Relaxed structures: amorphous SiO2/HfO2 with an oxide layer of 75% Be and 25% Al

Each slab has the added oxide between SiO2 below and HfO2 above. Learned potentials melted, quenched and relaxed it. DFT then relaxed only its middle, for up to 12 steps.

A slab (Al2Be6Hf24O105Si24), relaxed in r2SCAN:
161
Lattice="10.5 0 0 0 10.5 0 0 0 28" pbc="T T F"
O 6.786 10.088 5.352
O 4.285 0.281 5.545
O 1.712 0.873 5.481
O 9.535 0.22 5.557
O 4.627 8.132 5.611
O 7.779 2.079 5.911
O 3.583 2.873 5.904
O 4.343 5.45 5.859
O 2.183 6.984 5.927
Si 5.308 9.598 5.963
Si 8.001 0.454 6.09
Si 3.167 1.306 6.113
O 9.868 6.897 6.236
Si 0.483 0.132 6.292
Si 3.774 6.914 6.323
O 8.024 4.979 6.503
O 0.832 9.074 6.565
Si 4.42 4.039 6.687
Si 0.841 7.464 6.715
Si 7.532 3.424 6.835
O 5.934 3.531 6.893
Si 8.569 6.41 7.126
O 7.524 7.674 7.368
O 5.565 9.463 7.56
O 7.997 10.326 7.619
O 0.487 0.898 7.739
O 3.092 1.121 7.718
O 3.866 6.94 7.967
Si 7.041 9.083 8.121
O 8.294 2.97 8.187
O 3.903 4.361 8.201
O 1.005 6.893 8.238
O 9.058 6.115 8.636
Si 1.804 0.98 8.683
Si 3.947 5.738 9.074
Si 10.444 6.407 9.356
O 2.244 10.047 9.368
Si 8.062 2.51 9.668
O 6.834 8.691 9.673
O 1.572 2.03 9.836
O 5.322 6.349 9.86
O 0.389 5.083 10.141
O 2.873 5.686 10.245
O 6.661 2.724 10.314
O 10.139 7.599 10.335
O 9.218 1.818 10.414
Si 5.662 7.837 10.489
O 4.332 8.754 10.467
Si 2.946 9.536 10.717
O 10.341 10.04 10.789
Si 1.664 5.101 11.164
Be 1.499 2.371 11.301
O 1.902 8.544 11.431
Si 0.283 8.58 11.412
Si 9.81 0.792 11.592
O 3.201 0.284 11.744
O 1.913 3.703 11.807
Si 6.176 2.857 11.941
O 5.317 4.187 12.028
O 6.204 7.742 12.018
O 5.432 1.451 12.295
O 0.511 1.591 12.356
O 1.336 6.137 12.373
O 8.699 0.425 12.671
O 7.491 2.931 12.83
O 10.13 8.297 12.799
Si 3.986 1.048 12.922
O 3.254 2.369 13.43
Al 5.182 5.132 13.459
Si 6.422 7.767 13.643
O 3.513 5.613 13.711
Al 8.11 1.639 13.785
Si 2.006 6.268 13.834
Be 9.243 8.848 13.801
Be 0.378 1.637 13.964
O 6.404 6.193 14.073
O 7.747 8.579 14.152
O 4.005 0.206 14.335
O 1.859 7.736 14.445
O 5.244 8.415 14.492
O 9.58 2.315 14.553
Hf 3.066 3.671 14.912
O 5.115 4.045 14.908
O 1.42 5.074 14.873
O 7.296 0.763 15.039
O 1.341 1.053 14.978
O 9.752 9.545 15.095
Be 4.798 9.657 15.129
Be 8.126 9.857 15.284
Be 2.879 0.735 15.371
O 8.328 4.853 15.471
Hf 0.868 8.575 15.977
O 10.091 6.962 16.152
O 3.253 2.07 16.25
Hf 9.216 3.13 16.374
Hf 6.161 4.894 16.427
Si 8.909 5.959 16.508
O 2.492 10.059 16.541
O 7.164 2.99 16.721
O 0.778 3.148 16.722
O 3.146 4.505 16.727
O 5.153 9.9 16.654
O 7.694 9.695 16.787
Hf 1.221 5.206 17.039
O 5.027 6.604 16.973
O 2.024 7.026 17.003
Hf 1.049 1.12 17.068
Hf 6.505 1.107 17.062
O 7.505 6.508 17.067
O 9.527 1.371 17.342
Hf 6.325 8.203 17.394
O 9.675 4.915 17.54
O 0.213 9.691 17.646
O 5.309 4.218 18.1
O 4.854 1.406 18.245
Hf 3.69 3.118 18.227
Hf 3.689 10.102 18.333
Hf 3.514 6.837 18.377
Hf 8.892 10.073 18.427
O 2.261 1.342 18.716
O 4.896 8.446 18.725
O 7.46 1.01 18.759
O 2.289 4.997 18.838
O 2.461 8.515 18.89
O 7.64 8.494 18.879
O 3.549 3.155 20.483
O 8.8 3.151 20.479
O 8.798 6.65 20.479
O 3.549 6.654 20.481
O 8.798 10.149 20.48
O 3.549 10.152 20.482
O 1.02 3.151 20.678
O 6.271 3.15 20.676
O 1.021 6.653 20.676
O 6.27 6.65 20.675
O 1.021 10.153 20.677
O 6.27 10.151 20.675
Hf 2.133 1.402 20.966
Hf 7.383 1.401 20.962
Hf 2.134 4.904 20.966
Hf 7.384 4.901 20.962
Hf 2.135 8.403 20.965
Hf 7.383 8.401 20.962
Hf 4.798 3.151 22.067
Hf 10.046 3.15 22.065
Hf 4.797 6.65 22.065
Hf 10.046 6.65 22.065
Hf 4.797 10.15 22.066
Hf 10.047 10.15 22.066
O 3.5 1.404 22.44
O 8.749 1.403 22.437
O 3.5 4.907 22.441
O 8.749 4.902 22.438
O 3.5 8.403 22.441
O 8.749 8.401 22.437
O 0.691 1.4 22.489
O 5.942 1.4 22.488
O 0.69 4.901 22.488
O 5.942 4.9 22.487
O 0.691 8.401 22.489
O 5.943 8.4 22.485

A slab (Al2Be6Hf24O105Si24), relaxed in r2SCAN:
161
Lattice="10.5 0 0 0 10.5 0 0 0 28" pbc="T T F"
O 10.209 9.089 5.425
O 7.659 10.104 5.416
O 9.969 1.146 5.513
O 5.818 1.536 5.53
O 5.078 9.391 5.49
O 4.571 6.675 5.606
O 2.568 8.235 5.626
O 1.618 2.688 5.776
Si 9.177 10.267 5.946
Si 6.171 0 5.991
O 4.926 4.071 5.977
O 2.42 5.132 6.017
Si 4.148 8.184 6.08
Si 1.2 8.951 6.14
O 7.561 3.459 6.165
O 1.77 10.483 6.151
Si 0.911 1.338 6.282
Si 6.017 2.934 6.37
Si 4.015 5.354 6.394
Si 1.333 4.062 6.61
O 10.188 4.301 6.617
Si 8.727 3.839 7.254
O 0.701 8.116 7.444
O 6.209 0.022 7.621
O 9.097 10.41 7.586
O 4.386 8.223 7.702
O 0.667 1.459 7.881
O 5.759 2.565 7.94
O 4.184 5.686 8.003
O 1.819 3.884 8.132
O 8.077 5.046 8.115
O 8.884 2.545 8.227
Si 9.695 1.157 8.472
Si 5.887 1.155 8.731
Si 4.749 7.035 8.763
O 6.361 6.863 8.973
Si 0.97 7.788 8.978
O 1.216 6.179 9.136
Si 7.391 5.721 9.395
O 4.48 0.857 9.488
Si 1.808 4.706 9.519
O 2.211 8.678 9.501
O 9.731 0.815 10.032
O 6.928 1.377 9.953
O 10.397 8.119 10.136
O 3.231 4.812 10.223
O 8.544 6.425 10.239
O 4.302 7.458 10.246
O 6.652 4.709 10.409
O 0.898 3.745 10.532
O 8.281 9.199 10.692
Si 3.085 8.359 10.832
Si 9.026 7.777 10.911
Si 3.935 0.79 10.998
O 2.722 1.813 11.226
Si 9.149 10.452 11.268
O 3.585 9.792 11.413
Si 6.86 1.568 11.557
Be 3.599 4.582 11.617
Si 1.587 2.904 11.742
O 5.311 1.069 12.005
Si 6.495 4.47 12.002
O 2.418 7.562 12.034
O 8.039 0.705 12.18
O 7.104 2.99 12.236
O 4.926 4.312 12.336
O 10.393 10.178 12.273
O 8.873 7.56 12.515
O 2.454 4.008 12.59
O 0.5 2.184 12.69
O 7.275 5.509 12.959
Si 0.346 0.733 13.458
Si 7.908 6.871 13.635
Be 5.067 0.96 13.679
Al 2.897 7.393 13.678
O 4.008 1.953 14.031
O 3.906 6.019 13.981
O 1.835 0.412 14.054
O 6.565 7.665 14.176
Hf 3.727 3.972 14.282
O 3.945 8.694 14.389
O 5.887 0.066 14.604
O 9.808 0.673 14.665
O 1.535 7.7 14.777
Be 5.559 9.007 14.779
Be 2.706 1.65 14.921
O 8.954 6.582 14.852
O 5.364 4.315 15.357
O 2.435 3.194 15.563
Hf 5.308 6.484 15.563
Hf 2.45 9.509 15.567
Be 9.597 10.17 15.759
Hf 10.451 7.137 16.001
O 2.74 0.882 16.271
O 0.404 9.317 16.331
O 8.231 9.706 16.278
O 5.527 8.506 16.379
Hf 6.709 0.634 16.473
O 3.629 6.335 16.509
O 0.832 5.623 16.829
O 6.722 5.721 16.828
O 5.161 1.788 16.981
O 7.828 2.177 17.053
O 0.405 2.617 17.274
Hf 5.73 3.651 17.279
O 2.972 9.196 17.461
Hf 2.437 2.439 17.559
Be 0.351 4.375 17.719
O 9.267 7.588 17.669
O 3.891 3.987 17.918
Al 8.148 9.113 18.027
O 9.371 4.354 18.249
Hf 2.721 5.934 18.193
Hf 7.989 5.878 18.333
Hf 4.855 8.806 18.278
O 6.647 10.256 18.291
O 9.46 0.04 18.389
Hf 9.36 2.21 18.371
Hf 0.857 9.458 18.36
O 1.596 4.17 18.738
O 1.707 0.714 18.761
O 6.875 4.185 18.826
O 1.434 7.545 18.75
O 7.007 7.738 18.759
O 4.118 7.208 18.889
O 0.131 2.311 20.39
O 5.382 2.313 20.394
O 0.136 5.814 20.392
O 5.385 5.812 20.393
O 0.134 9.316 20.392
O 5.385 9.315 20.394
O 2.66 2.313 20.591
O 7.91 2.312 20.589
O 2.663 5.811 20.59
O 7.913 5.812 20.587
O 2.663 9.313 20.59
O 7.911 9.313 20.596
Hf 1.549 0.561 20.875
Hf 6.799 0.562 20.879
Hf 1.549 4.062 20.876
Hf 6.798 4.062 20.876
Hf 1.551 7.562 20.876
Hf 6.8 7.562 20.878
Hf 4.134 2.312 21.981
Hf 9.386 2.311 21.977
Hf 4.137 5.811 21.98
Hf 9.385 5.811 21.977
Hf 4.136 9.312 21.979
Hf 9.389 9.311 21.98
O 0.184 0.563 22.349
O 0.181 4.062 22.347
O 5.432 4.061 22.35
O 0.183 7.563 22.348
O 2.991 0.563 22.402
O 5.433 0.564 22.352
O 8.243 0.564 22.405
O 2.99 4.063 22.405
O 8.241 4.062 22.4
O 2.993 7.563 22.402
O 5.433 7.56 22.35
O 8.242 7.559 22.404

A slab (Al2Be6Hf24O105Si24), relaxed in r2SCAN:
161
Lattice="10.5 0 0 0 10.5 0 0 0 28" pbc="T T F"
O 7.376 3.233 5.072
O 6.539 0.26 5.48
Si 7.037 1.801 5.857
O 9.09 5.178 5.972
O 6.461 5.6 6.026
Si 7.638 4.477 6.112
O 8.537 1.467 6.385
O 10.352 9.984 6.441
O 4.227 7.091 6.485
O 6.605 8.215 6.544
O 5.668 2.308 6.596
O 0.634 2.072 6.665
O 10.481 7.232 6.7
Si 6.073 9.755 6.696
O 4.453 9.65 6.833
Si 5.798 6.813 6.855
Si 9.944 0.983 6.971
O 2.06 8.692 6.967
O 3.15 3.108 7.062
O 0.946 4.693 7.073
Si 10.15 5.696 7.097
Si 0.469 8.68 7.217
Si 3.575 8.362 7.303
Si 1.544 3.213 7.403
O 7.687 3.846 7.611
Si 4.573 2.698 7.722
O 6.627 10.364 8.112
O 5.784 6.479 8.462
O 9.738 0.863 8.572
O 5.279 3.87 8.637
O 9.519 5.755 8.59
O 4.537 1.378 8.678
O 0.088 8.867 8.799
O 3.736 7.984 8.892
O 1.504 2.949 8.99
Si 6.876 3.673 8.995
Si 5.978 0.838 9.244
O 6.965 2.119 9.44
Si 4.552 6.731 9.49
Si 0.059 10.301 9.496
O 1.503 0.491 9.842
O 3.423 5.569 9.848
O 7.514 4.71 10.028
Si 8.871 5.641 10.123
Si 1.392 2.058 10.318
O 8.437 7.145 10.616
O 5.876 0.08 10.662
O 9.768 10.104 10.852
O 4.979 6.828 11.091
O 0.002 2.122 11.2
O 2.547 2.559 11.3
O 9.69 5.048 11.391
Si 3.814 5.705 11.444
Si 9.596 0.912 11.794
O 8.025 1.173 11.757
Si 6.881 0.022 11.936
O 4.357 4.306 12.066
Si 8.347 7.717 12.135
O 7.383 8.999 12.137
O 2.613 6.175 12.417
Si 3.353 3.126 12.554
O 9.807 8.226 12.705
Al 9.393 5.23 13.126
O 10.068 0.392 13.246
O 4.139 1.929 13.194
O 7.987 6.471 13.174
O 6.264 0.445 13.321
O 2.342 3.841 13.677
Si 2.007 5.53 13.791
Si 10.145 9.366 13.797
O 0.421 5.618 13.894
Si 5.024 0.995 14.161
O 8.342 4.338 14.292
Be 7.15 5.395 14.341
O 1.096 9.21 14.54
O 4.239 10.1 14.482
O 2.866 5.99 15.079
O 9.22 9.168 15.123
O 5.911 5.574 15.235
Al 2.607 9.927 15.187
O 2.339 1.15 15.269
O 5.611 1.846 15.37
Be 8.818 3.346 15.406
O 10.251 2.756 15.467
Hf 1.862 2.891 15.744
O 6.245 8.526 15.731
Be 4.342 5.254 15.755
Be 4.852 9.284 15.811
Be 7.765 9.128 15.969
Be 0.153 9.18 16.005
O 3.333 8.635 16.209
O 3.587 3.915 16.467
O 8.037 2.737 16.716
O 7.857 0.064 16.938
O 0.693 7.963 16.855
O 0.408 10.416 16.901
Hf 6.38 6.852 17.022
O 4.87 10.464 17
O 0.844 5.404 17.149
O 8.075 5.541 17.058
O 8.174 8.033 17.114
Hf 6.292 1.433 17.189
O 4.423 6.164 17.154
Hf 2.469 6.842 17.151
Hf 9.776 1.652 17.331
O 1.161 2.426 17.516
Hf 9.71 6.74 17.631
O 6.004 3.113 18.324
Hf 4.286 4.347 18.54
O 6.022 8.329 18.52
Hf 7.823 4.197 18.573
O 2.632 8.254 18.648
O 9.596 3.107 18.749
Hf 7.884 9.424 18.706
Hf 0.944 9.51 18.669
Hf 4.267 9.536 18.664
Hf 1.065 4.071 18.759
O 6.251 5.591 18.984
O 2.607 5.691 18.977
O 9.741 8.294 18.996
O 2.622 0.228 19.098
O 6.286 0.398 19.092
O 9.608 0.39 19.06
O 2.848 3.212 19.104
O 9.623 5.56 19.178
O 0.919 4.492 20.749
O 4.413 4.492 20.748
O 7.916 4.497 20.743
O 0.914 9.743 20.746
O 4.422 9.744 20.744
O 7.913 9.745 20.746
O 0.915 1.768 20.946
O 4.419 1.768 20.939
O 7.917 1.773 20.93
O 0.919 7.017 20.941
O 4.416 7.019 20.937
O 7.916 7.02 20.939
Hf 2.666 0.655 21.229
Hf 6.168 0.652 21.228
Hf 9.664 0.655 21.229
Hf 2.667 5.903 21.233
Hf 6.165 5.904 21.228
Hf 9.666 5.906 21.229
Hf 0.916 3.241 22.333
Hf 4.418 3.237 22.33
Hf 7.916 3.239 22.325
Hf 0.916 8.489 22.329
Hf 4.418 8.489 22.328
Hf 7.915 8.489 22.33
O 2.666 4.531 22.707
O 6.165 4.53 22.699
O 9.665 4.532 22.7
O 2.666 9.782 22.698
O 6.166 9.781 22.704
O 9.661 9.782 22.701
O 2.668 2.09 22.756
O 6.171 2.088 22.753
O 9.661 2.091 22.756
O 2.668 7.341 22.756
O 6.165 7.338 22.755
O 9.666 7.341 22.755

A slab (Al2Be6Hf24O105Si24), relaxed in r2SCAN:
161
Lattice="10.5 0 0 0 10.5 0 0 0 28" pbc="T T F"
O 6.931 1.698 5.342
O 6.355 4.455 5.571
O 7.755 9.486 5.566
O 8.863 3.273 5.691
O 6.727 7.056 5.841
O 9.401 7.14 5.929
Si 7.271 3.165 5.986
Si 6.895 0.259 6.143
O 5.298 10.439 6.146
O 0.881 2.665 6.179
Si 8.002 7.991 6.228
O 4.234 6.1 6.256
Si 5.842 5.8 6.387
O 1.516 6.285 6.395
O 3.029 1.208 6.764
Si 10.006 3.238 6.828
O 3.01 3.944 6.786
Si 10.464 6.344 6.935
Si 2.876 5.554 6.98
Si 2.219 2.569 7.098
Si 4.367 0.51 7.349
O 10.113 4.796 7.274
O 7.133 3.147 7.599
O 7.339 0.576 7.702
O 8.03 8.326 7.812
O 6.109 5.636 7.974
O 9.803 2.257 8.146
O 5.075 1.674 8.252
O 4.183 9.731 8.311
O 10.271 7.116 8.359
Si 6.678 1.872 8.469
O 2.779 5.827 8.579
O 1.797 2.549 8.678
Si 8.895 7.682 9.017
Si 0.356 2.341 9.391
Si 6.671 5.727 9.484
O 8.147 6.337 9.456
O 2.238 8.194 9.459
Si 3.393 9.335 9.673
O 7.439 1.857 9.854
Si 2.174 6.615 9.857
O 2.73 0.159 10.242
O 0.327 0.998 10.266
O 6.872 4.354 10.323
O 9.002 8.613 10.342
O 0.099 3.569 10.405
O 5.776 6.652 10.45
O 0.766 6.096 10.488
O 4.408 8.761 10.805
O 3.238 6.372 11.055
Si 1.53 0.517 11.256
Si 0.104 4.87 11.336
Si 4.574 7.238 11.323
Si 7.461 1.376 11.379
O 8.665 0.315 11.745
O 6.076 0.677 11.681
Si 7.632 4.267 11.762
O 9.048 5.081 11.796
Si 8.622 9.201 11.802
O 2.079 1.807 12.094
O 7.842 2.73 12.204
O 1.082 9.77 12.167
O 7.156 8.88 12.534
O 1 4.784 12.704
Be 6.2 10.142 12.738
O 6.599 4.913 12.842
O 4.684 7.244 12.942
O 9.441 8.492 13.062
Al 0.661 8.787 13.529
Si 2.318 1.647 13.689
O 1.675 7.239 13.717
O 3.014 0.192 13.917
Be 7.881 8.309 13.904
Si 1.097 5.663 14.059
O 5.953 0.185 14.184
Si 6.63 5.486 14.332
O 0.882 1.628 14.393
O 3.398 2.675 14.389
O 7.58 6.821 14.387
Hf 3.649 6.958 14.558
O 10.226 5.744 14.81
Al 4.387 10.499 14.874
O 2.439 5.23 14.96
O 5.1 5.462 14.966
Be 7.137 0.176 15.169
O 7.756 9.248 15.199
O 0.606 9.41 15.196
Be 0.63 0.499 15.314
O 7.675 4.631 15.29
Be 8.818 6.082 15.257
O 4.251 8.726 15.27
Hf 3.706 3.726 16.008
O 7.401 1.224 16.278
O 4.385 0.488 16.571
Hf 7.669 3.209 16.717
O 8.92 6.898 16.666
O 2.441 7.446 16.727
O 0.611 0.718 16.828
O 5.532 3.057 16.808
O 5.814 7.285 16.901
O 2.157 2.986 17.019
O 9.595 2.976 17.061
Hf 7.601 8.498 17.057
Hf 4.293 8.832 17.285
Hf 0.726 9.096 17.345
Be 0.608 3.427 17.561
O 9.119 9.634 17.624
O 3.943 5.127 17.739
O 2.617 9.73 17.881
O 6.09 9.704 17.908
Hf 5.719 1.257 18.003
O 0.594 4.989 18.013
O 7.508 4.842 18.11
Hf 9.525 1.052 18.26
Hf 2.169 1.193 18.29
Hf 2.264 6.201 18.26
Hf 9.274 5.946 18.372
Hf 5.753 5.981 18.353
O 7.551 2.059 18.689
O 0.487 7.463 18.697
O 4.024 1.958 18.836
O 7.592 7.328 18.841
O 4.077 7.445 18.847
O 0.575 2.408 18.873
O 0.554 10.349 18.992
O 2.291 1.042 20.443
O 5.794 1.042 20.442
O 9.289 1.036 20.44
O 2.286 6.29 20.441
O 5.792 6.293 20.438
O 9.295 6.286 20.438
O 2.292 3.567 20.631
O 5.791 3.568 20.629
O 9.291 3.562 20.635
O 2.292 8.817 20.632
O 5.791 8.819 20.63
O 9.293 8.813 20.631
Hf 0.542 2.448 20.923
Hf 7.54 2.449 20.925
Hf 4.041 2.451 20.924
Hf 0.541 7.697 20.925
Hf 4.04 7.702 20.921
Hf 7.54 7.7 20.919
Hf 2.291 5.034 22.023
Hf 5.791 5.035 22.02
Hf 9.291 5.034 22.023
Hf 2.292 10.284 22.024
Hf 5.792 10.285 22.023
Hf 9.291 10.282 22.023
O 0.539 1.074 22.395
O 4.042 1.076 22.394
O 7.542 1.076 22.399
O 0.543 3.883 22.449
O 4.042 3.885 22.449
O 7.538 3.886 22.449
O 0.539 6.324 22.399
O 4.04 6.326 22.391
O 7.541 6.327 22.391
O 7.54 9.134 22.446
O 0.542 9.133 22.451
O 4.042 9.134 22.451

A slab (Al2Be6Hf24O105Si24), relaxed in r2SCAN:
161
Lattice="10.5 0 0 0 10.5 0 0 0 28" pbc="T T F"
O 0.493 5.216 5.249
O 2.573 7.153 5.436
O 10.473 7.84 5.691
O 10.097 2.412 5.852
Si 1.056 6.641 5.874
O 5.292 7.533 5.956
O 3.752 9.564 5.989
O 7.954 8.522 6.102
Si 0.107 3.94 6.241
O 7.368 5.939 6.316
Si 3.743 7.962 6.289
O 5.491 1.182 6.455
Si 6.806 7.455 6.572
Si 9.496 8.738 6.644
O 10.063 10.273 6.579
O 2.925 1.389 6.727
Si 4.159 0.345 6.881
O 1.523 3.655 6.945
O 8.011 1.134 6.989
Si 9.605 1.288 6.96
O 6.892 3.44 7.109
O 9.396 4.462 7.178
Si 7.82 4.749 7.342
Si 6.64 1.864 7.386
O 1.114 6.364 7.466
Si 2.595 2.684 7.618
O 3.906 3.559 7.937
O 3.295 7.754 7.853
O 6.683 7.696 8.184
O 9.544 8.254 8.205
O 5.128 5.672 8.405
O 4.412 10.347 8.417
O 10.08 1.79 8.454
Si 2.109 6.927 8.598
O 7.615 5.301 8.86
O 6.284 1.548 8.951
O 2.072 2.208 9.054
Si 4.027 4.717 9.058
Si 6.416 6.373 9.068
O 2.726 5.632 9.364
O 1.251 7.856 9.597
Si 5.192 0.509 9.688
Si 0.593 2.149 9.676
Si 10.166 8.263 9.684
O 9.94 9.722 10.332
O 0.139 3.454 10.496
O 4.536 4.069 10.462
O 5.872 9.791 10.494
O 4.078 1.198 10.591
O 6.332 6.997 10.557
O 9.401 7.258 10.669
O 1.026 1.058 10.854
Be 5.624 8.517 11.113
Be 2.779 1.138 11.311
Si 0.212 10.325 11.624
Si 10.397 3.964 12.046
O 9.305 5.136 12.005
Si 4.767 4.25 12.058
Si 6.42 6.571 12.185
Si 9.312 6.725 12.202
O 1.343 9.366 12.173
O 6.223 4.985 12.26
O 5.224 7.707 12.428
O 3.762 5.403 12.562
O 9.648 0.269 12.764
O 2.637 1.346 12.771
O 1.208 4.465 12.795
O 7.807 7.081 12.768
O 9.684 2.801 12.864
O 4.666 3.001 13.058
O 10.375 7.283 13.229
Be 4.138 6.893 13.323
Al 1.274 8.281 13.52
Al 2.345 5.4 13.636
O 2.604 7.177 13.62
Si 9.56 1.536 13.818
Si 3.798 1.772 13.75
O 4.918 0.58 14.014
O 5.086 6.416 14.556
O 8.184 1.664 14.665
O 0.284 1.376 14.869
O 1.284 9.173 15.023
O 6.204 8.965 15.14
O 3.177 2.104 15.199
O 2.959 4.989 15.241
Si 5.192 10.228 15.334
Be 0.73 0.024 15.365
Be 4.534 5.21 15.405
Be 5.661 7.525 15.382
O 3.916 9.808 16.216
O 6.007 0.584 16.525
O 5.497 4.513 16.479
Hf 7.704 1.778 16.566
Hf 1.933 2.176 16.746
O 8.242 3.746 16.735
O 0.655 3.841 16.734
O 8.569 7.163 16.737
O 8.7 10.464 16.666
O 0.881 7.133 16.845
O 3.382 7.169 16.773
O 6.088 7.191 16.835
O 1.055 0.204 16.891
Hf 2.156 8.796 16.991
Hf 7.538 8.849 17.117
Hf 2.18 5.468 17.18
Hf 7.372 5.495 17.161
O 3.043 3.636 17.519
O 3.245 1.297 18.04
Hf 4.736 0.225 18.304
Hf 10.07 0.183 18.336
O 8.836 1.863 18.272
Hf 9.911 3.676 18.296
Hf 4.801 3.834 18.331
Hf 10.025 7.158 18.324
Hf 4.666 7.302 18.362
O 8.833 5.449 18.572
O 8.889 8.91 18.611
O 3.571 8.986 18.6
O 0.766 2.022 18.74
O 5.934 2.076 18.662
O 3.629 5.607 18.69
O 0.897 8.931 18.724
O 6.188 9.024 18.654
O 6.181 5.441 18.797
O 0.846 5.453 18.804
O 4.973 0.238 20.433
O 10.224 0.236 20.429
O 4.973 3.742 20.435
O 10.225 3.737 20.425
O 4.973 7.238 20.436
O 10.222 7.236 20.426
O 2.253 0.235 20.633
O 7.503 0.235 20.619
O 2.255 3.734 20.629
O 7.504 3.735 20.621
O 2.254 7.237 20.631
O 7.5 7.233 20.627
Hf 1.141 1.984 20.915
Hf 6.388 1.984 20.911
Hf 1.141 5.485 20.911
Hf 6.386 5.482 20.918
Hf 1.14 8.984 20.914
Hf 6.388 8.985 20.913
Hf 3.728 0.235 22.021
Hf 8.974 0.233 22.011
Hf 3.726 3.735 22.022
Hf 8.976 3.732 22.01
Hf 3.726 7.235 22.023
Hf 8.977 7.231 22.012
O 2.581 1.985 22.446
O 5.024 1.988 22.387
O 7.83 1.982 22.434
O 10.272 1.987 22.385
O 2.58 5.485 22.442
O 5.023 5.486 22.397
O 7.831 5.481 22.44
O 10.272 5.482 22.382
O 2.582 8.986 22.445
O 5.025 8.987 22.392
O 7.832 8.986 22.435
O 10.273 8.981 22.385

A slab (Al2Be6Hf24O105Si24), relaxed in r2SCAN:
161
Lattice="10.5 0 0 0 10.5 0 0 0 28" pbc="T T F"
O 1.396 0.926 5.375
O 4.021 1.155 5.417
O 2.792 8.955 5.422
O 6.609 2.054 5.571
O 0.823 3.657 5.681
Si 2.76 0.124 5.836
O 9.337 1.757 5.823
O 4.731 3.863 5.946
O 4.261 6.503 5.872
Si 0.438 2.083 6.065
Si 5.057 2.26 6.103
O 1.676 6.366 6.27
Si 2.963 7.455 6.253
O 9.622 5.495 6.482
Si 7.914 2.068 6.576
Si 0.707 5.04 6.619
Si 5.08 5.308 6.671
O 6.716 5.609 6.683
O 8.079 3.522 7.28
Si 8.201 5.135 7.252
O 2.84 0.066 7.455
O 0.707 1.94 7.648
O 5.08 1.998 7.716
O 3.342 8.028 7.73
O 7.493 1.018 7.767
O 5.368 9.921 8.03
O 1.086 4.467 8.132
O 4.499 5.243 8.2
Si 3.788 9.513 8.223
Si 6.01 0.874 8.445
O 8.447 5.785 8.709
Si 0.792 3.009 8.85
O 9.896 2.922 9.625
Si 4.393 5.727 9.758
O 3.421 9.78 9.767
O 5.896 1.292 9.975
O 1.923 2.555 9.977
O 5.071 7.162 10.117
Si 8.857 5.576 10.234
O 2.787 5.863 10.19
O 10.48 5.561 10.301
O 5.29 4.615 10.534
O 8.12 4.213 10.855
Hf 5.906 2.844 11.14
Si 9.152 2.894 11.054
Si 1.433 5.667 11.081
O 8.151 1.663 11.196
O 8.094 6.651 11.166
O 6.843 8.879 11.236
Be 8.233 8.289 11.341
O 1.6 8.681 11.251
Si 2.973 9.496 11.275
Si 2.467 2.781 11.512
Si 5.536 7.992 11.467
O 4.038 2.593 11.648
O 1.759 4.252 11.832
O 9.597 8.623 11.82
O 4.233 8.794 12.004
O 2.552 0.287 12.145
O 1.022 6.592 12.313
Si 0.511 8.142 12.345
O 9.954 3.181 12.374
Be 7.921 1.467 12.699
O 5.857 6.915 12.68
Al 7.401 6.074 12.754
O 1.857 2.312 13.02
O 6.784 2.549 13.001
Be 0.712 3.625 13.092
Si 2.34 0.827 13.694
O 8.777 6.338 13.713
O 8.563 0.848 13.849
O 6.49 4.895 13.814
O 0.739 8.5 13.919
O 3.252 5.281 14.063
O 0.691 4.64 14.326
Si 6.887 3.404 14.41
O 3.656 0.389 14.479
O 1.026 0.414 14.59
Hf 4.898 6.134 14.636
O 6.476 10.058 14.85
O 4.516 7.956 14.876
Si 7.95 0.108 15.107
O 8.346 3.589 15.118
Si 2.172 4.632 15.075
Si 0.375 9.516 15.124
Al 4.779 9.677 15.129
O 5.736 2.82 15.334
Hf 9.393 5.433 15.288
O 9.197 9.461 15.372
O 2.381 3.054 15.452
O 4.743 5.218 16.446
O 8.039 1.019 16.496
O 7.832 6.309 16.495
O 10.319 6.728 16.515
O 2.194 5.264 16.584
O 0.791 9.075 16.623
O 10.379 4.136 16.851
O 4.452 9.58 16.873
Hf 5.206 3.203 17.199
Hf 9.019 8.227 17.25
Hf 1.655 3.031 17.323
O 7.145 8.933 17.305
Hf 8.892 2.823 17.379
O 7.123 3.82 17.447
Be 5.591 8.609 17.727
O 0.324 1.658 17.782
O 3.397 2.171 17.784
Be 1.7 8.635 17.842
O 5.753 1.495 18.094
Hf 3.689 5.957 18.227
O 5.345 7.099 18.199
Hf 7.2 5.678 18.309
Hf 0.253 5.76 18.309
Hf 7.286 0.234 18.392
Hf 3.893 0.295 18.381
O 1.935 7.152 18.36
O 9.229 9.758 18.704
O 5.197 4.527 18.837
O 9.015 4.456 18.848
O 9.001 6.956 18.753
O 2.206 9.749 18.773
Be 10.071 0.766 18.94
O 1.888 4.41 18.851
O 8.69 1.668 18.952
O 5.519 9.641 18.989
O 0.202 0.395 20.5
O 3.711 0.395 20.503
O 7.201 0.396 20.503
O 0.206 5.646 20.5
O 3.71 5.644 20.502
O 7.204 5.646 20.502
O 0.206 3.115 20.69
O 3.708 3.114 20.692
O 7.21 3.116 20.694
O 0.202 8.367 20.704
O 3.705 8.366 20.701
O 7.2 8.365 20.702
Hf 1.957 4.229 20.978
Hf 5.458 4.232 20.978
Hf 8.957 4.23 20.98
Hf 1.953 9.477 20.985
Hf 5.453 9.482 20.99
Hf 8.95 9.479 20.987
Hf 0.204 1.643 22.084
Hf 3.706 1.643 22.085
Hf 7.206 1.644 22.087
Hf 0.202 6.889 22.09
Hf 3.704 6.89 22.09
Hf 7.2 6.89 22.091
O 1.954 0.344 22.457
O 5.454 0.347 22.466
O 8.951 0.344 22.459
O 1.955 2.785 22.503
O 5.456 2.79 22.505
O 8.958 2.788 22.509
O 1.953 5.59 22.456
O 5.455 5.592 22.46
O 8.954 5.592 22.458
O 1.954 8.033 22.513
O 5.451 8.037 22.519
O 8.95 8.034 22.514
